Relaxed surfaces of HgVO3 (P-1)

Miller indices refer to the conventional cell with roughly a = 3.6 Å, b = 4.7 Å, c = 8.7 Å, alpha = 88.3°, beta = 79.6°, gamma = 89.3°. A slab's termination, or an adsorbate's site, needn't be the most stable one. Unless it was free, the lattice is the bulk crystal's, which may come from another functional.

A (01-1) slab (8 Hg, 24 O and 8 V atoms), relaxed in r2SCAN+rVV10:
40
Lattice="3.5654 0 0 -1.9353 9.8045 0 0 0 31.5614" pbc="T T F"
O 1.687 5.001 7.454
O 1.766 2.484 8.321
V 1.708 4.16 8.78
Hg 3.078 1.135 9.195
O -0.057 4.217 9.437
Hg -1.181 8.937 10.179
O 1.739 5.517 10.273
V -0.026 5.616 10.827
O -0.057 7.342 10.971
O 1.699 2.541 11.334
O -0.024 5.036 12.33
O 1.771 0.122 12.362
V 1.712 1.81 12.754
Hg 0.996 8.424 13.324
O -0.057 1.885 13.355
O 1.732 3.151 14.239
Hg -1.264 6.405 14.198
V -0.035 3.233 14.842
O -0.107 4.915 15.197
O 1.739 0.156 15.28
O -0.023 2.526 16.282
O -0.112 7.572 16.365
V -0.184 9.254 16.72
O 1.614 9.336 17.323
Hg 1.045 6.082 17.363
O 1.773 0.797 18.207
Hg 2.351 4.063 18.237
V 0.004 0.873 18.807
O -0.054 2.561 19.199
O -0.195 7.451 19.232
O 0.017 0.142 20.228
O -0.162 5.145 20.591
V -0.193 6.871 20.735
O 1.607 6.97 21.289
Hg 0.962 3.549 21.382
O -0.162 8.269 22.125
Hg 2.204 1.548 22.366
V 1.638 8.326 22.781
O 3.516 0.198 23.24
O 1.66 7.486 24.107

A (10-1) slab (10 Hg, 30 O and 10 V atoms), relaxed in r2SCAN+rVV10:
50
Lattice="4.6636 0 0 0.3613 10.0567 0 0 0 28.8651" pbc="T T F"
O 2.51 4.915 7.365
O 2.548 7.68 7.771
Hg 4.19 8.887 8.214
Hg 0.863 0.715 8.431
O 4.674 3.466 8.437
V 3.073 3.642 8.442
O 2.467 2.03 8.505
V 2.036 6.258 8.555
O 0.436 6.373 8.571
O 2.558 4.659 9.819
O 2.532 6.986 10.309
O 2.613 9.725 10.651
Hg 3.829 0.978 11.148
O 0.46 8.44 11.429
V 3.052 5.481 11.47
V 2.057 8.33 11.512
O 4.649 5.354 11.568
Hg 0.889 2.8 11.662
O 2.437 4.113 12.332
O 2.578 6.788 12.67
O 2.515 9.042 13.238
O 2.252 1.653 13.663
Hg 3.823 2.966 14.274
O 0.078 0.381 14.422
O 4.673 7.376 14.443
V 3.074 7.492 14.373
V 1.677 0.265 14.492
Hg 0.928 4.791 14.591
O 2.5 6.104 15.203
O 2.598 8.771 15.627
O 2.174 0.968 16.195
O 2.315 3.644 16.533
Hg 3.862 4.957 17.203
O 0.102 2.403 17.297
V 1.699 2.276 17.396
O 4.653 9.373 17.436
V 3.056 9.483 17.353
Hg 0.922 6.778 17.717
O 2.5 8.089 18.214
O 2.22 0.771 18.556
O 2.194 3.097 19.046
O 4.316 1.384 20.295
V 2.715 1.499 20.31
V 1.678 4.115 20.424
O 4.741 4.291 20.428
O 2.285 5.727 20.361
Hg 3.889 7.042 20.434
Hg 0.923 8.926 20.651
O 2.204 0.077 21.094
O 2.242 2.842 21.5

A (100) slab (8 Hg, 24 O and 8 V atoms), relaxed in r2SCAN+rVV10:
40
Lattice="4.6636 0 0 0.3393 8.6513 0 0 0 27.8778" pbc="T T F"
O 2.844 7.505 6.942
O 0.568 6.22 7.557
V 2.168 6.159 7.771
O 2.75 4.478 7.887
Hg 4.378 8.603 7.871
Hg 0.954 1.601 9.044
O 2.545 6.346 9.483
V 3.078 4.326 9.702
O 4.668 4.191 9.832
O 2.495 2.718 9.973
O 2.446 8.581 10.874
O 0.368 7.022 11.116
V 1.967 6.952 11.18
O 2.57 5.041 11.429
Hg 3.764 0.958 11.653
Hg 0.93 2.418 12.636
O 2.472 6.882 12.946
O 4.684 4.887 13.243
V 3.084 4.988 13.227
O 2.563 3.381 13.562
O 2.211 0.544 14.316
O 0.429 7.689 14.634
V 2.029 7.588 14.651
O 2.641 5.693 14.932
Hg 3.843 1.506 15.241
Hg 1.01 2.967 16.225
O 2.542 7.534 16.449
V 3.146 5.624 16.698
O 4.744 5.554 16.762
O 2.666 3.995 17.004
O 2.278 1.206 17.905
O 0.445 8.385 18.046
V 2.035 8.25 18.176
O 2.568 6.23 18.395
Hg 3.82 2.323 18.834
Hg 0.734 3.972 20.006
O 2.363 8.098 19.99
V 2.945 6.416 20.107
O 4.544 6.356 20.321
O 2.269 5.07 20.936

A (01-1) slab (12 Hg, 36 O and 12 V atoms), relaxed in r2SCAN+rVV10 with the first 20 atoms held:
60
Lattice="3.5654 0 0 -1.9353 9.8045 0 0 0 39.5895" pbc="T T F"
O -0.018 2.538 16.253
O -0.133 7.559 16.401
V -0.192 9.245 16.749
O 1.607 9.327 17.348
Hg 1.035 6.066 17.357
O 1.768 0.786 18.228
Hg 2.34 4.046 18.218
V 0.001 0.868 18.826
O -0.057 2.554 19.174
O -0.173 7.574 19.322
O 0.011 0.164 20.267
O -0.104 5.185 20.415
V -0.163 6.871 20.763
Hg 1.064 3.692 21.371
O 1.635 6.953 21.362
Hg 2.369 1.672 22.232
O -0.138 8.216 22.242
V 1.66 8.299 22.84
O -0.029 0.18 23.188
O -0.144 5.2 23.336
O 1.7 5.019 7.45
O 1.782 2.501 8.309
V 1.722 4.175 8.774
Hg 3.084 1.146 9.187
O -0.044 4.232 9.431
Hg -1.176 8.949 10.173
O 1.752 5.53 10.268
V -0.015 5.631 10.822
O -0.044 7.358 10.965
O 1.703 2.549 11.311
O -0.013 5.052 12.325
O 1.77 0.135 12.361
V 1.715 1.826 12.737
O -0.055 1.9 13.336
Hg 0.996 8.444 13.331
O 1.735 3.171 14.215
Hg -1.261 6.426 14.199
V -0.031 3.252 14.818
O -0.104 4.932 15.184
O 1.735 0.142 15.306
O 1.669 7.597 24.284
O -0.058 2.807 24.405
V -0.13 4.487 24.771
Hg 1.099 1.313 25.391
O 1.668 4.568 25.375
O -0.107 5.839 26.253
Hg 0.473 9.099 26.259
V 1.689 5.913 26.853
O 1.633 7.604 27.229
O -0.148 2.687 27.264
O 1.701 5.19 28.278
O 3.447 0.381 28.625
V -0.146 2.108 28.768
O 1.652 2.208 29.321
Hg -0.921 8.595 29.417
O -0.118 3.507 30.159
Hg 0.32 6.593 30.402
V 1.682 3.564 30.816
O 1.622 5.238 31.28
O 1.704 2.72 32.14
